Relaxed structures from a DFT study of gaseous GaMe(OH)2; name: dihydroxo(methyl)gallium

They can include metastable forms and fragments. An ion may have rearranged or come apart. Learned potentials proposed many of the starting structures.

The neutral form of GaMe(OH)2 (1 C, 1 Ga, 5 H and 2 O atoms, singlet), relaxed in ωB97X-D3(BJ):
9
pbc="F F F"
Ga -0.253 0.355 0.239
C 0.7 -1.227 -0.375
H 1.727 -0.975 -0.647
H 0.719 -1.981 0.412
H 0.212 -1.649 -1.256
O -0.952 0.465 1.877
H -1.392 1.303 2.042
O -0.554 1.854 -0.7
H -0.206 1.856 -1.594

The cation of GaMe(OH)2 (1 C, 1 Ga, 5 H and 2 O atoms, charge +1, doublet), relaxed in ωB97X-D3(BJ):
9
pbc="F F F"
Ga -0.335 0.648 0.147
C 0.678 -1.346 -0.311
H 1.678 -1.046 0.001
H 0.089 -1.951 0.376
H 0.454 -1.363 -1.376
O -0.641 0.39 1.826
H -1.073 1.088 2.335
O -0.251 1.345 -1.431
H -0.6 2.236 -1.566

The anion of GaMe(OH)2 (1 C, 1 Ga, 5 H and 2 O atoms, charge -1, doublet), relaxed in ωB97X-D3(BJ):
9
pbc="F F F"
Ga -0.218 0.119 0.671
C -0.775 -0.49 -1.173
H -1.035 -1.552 -1.182
H 0.064 -0.327 -1.862
H -1.635 0.085 -1.529
O 0.162 1.954 0.58
H 0.84 2.129 1.239
O 1.398 -0.668 1.26
H 1.199 -1.252 1.995
